Relaxed crystal structures

Y3O4Br (Cmcm), relaxed in r2SCAN:
{"group": "Cmcm", "cell": {"a": 4.064, "b": 11.721, "c": 11.616}, "sites": [["Y", "4c", 0, 0.3819, 0.25], ["Y", "8f", 0, 0.3141, 0.603], ["O", "4c", 0, 0.5666, 0.25], ["O", "4c", 0, 0.809, 0.25], ["O", "8f", 0, 0.27, 0.0896], ["Br", "4a", 0, 0, 0]]}

Y3O4Cl (Cmcm), relaxed in r2SCAN:
{"group": "Cmcm", "cell": {"a": 4.025, "b": 11.62, "c": 11.602}, "sites": [["Y", "4c", 0, 0.3763, 0.25], ["Y", "8f", 0, 0.3204, 0.6013], ["O", "4c", 0, 0.5611, 0.25], ["O", "4c", 0, 0.8022, 0.25], ["O", "8f", 0, 0.267, 0.0886], ["Cl", "4a", 0, 0, 0]]}
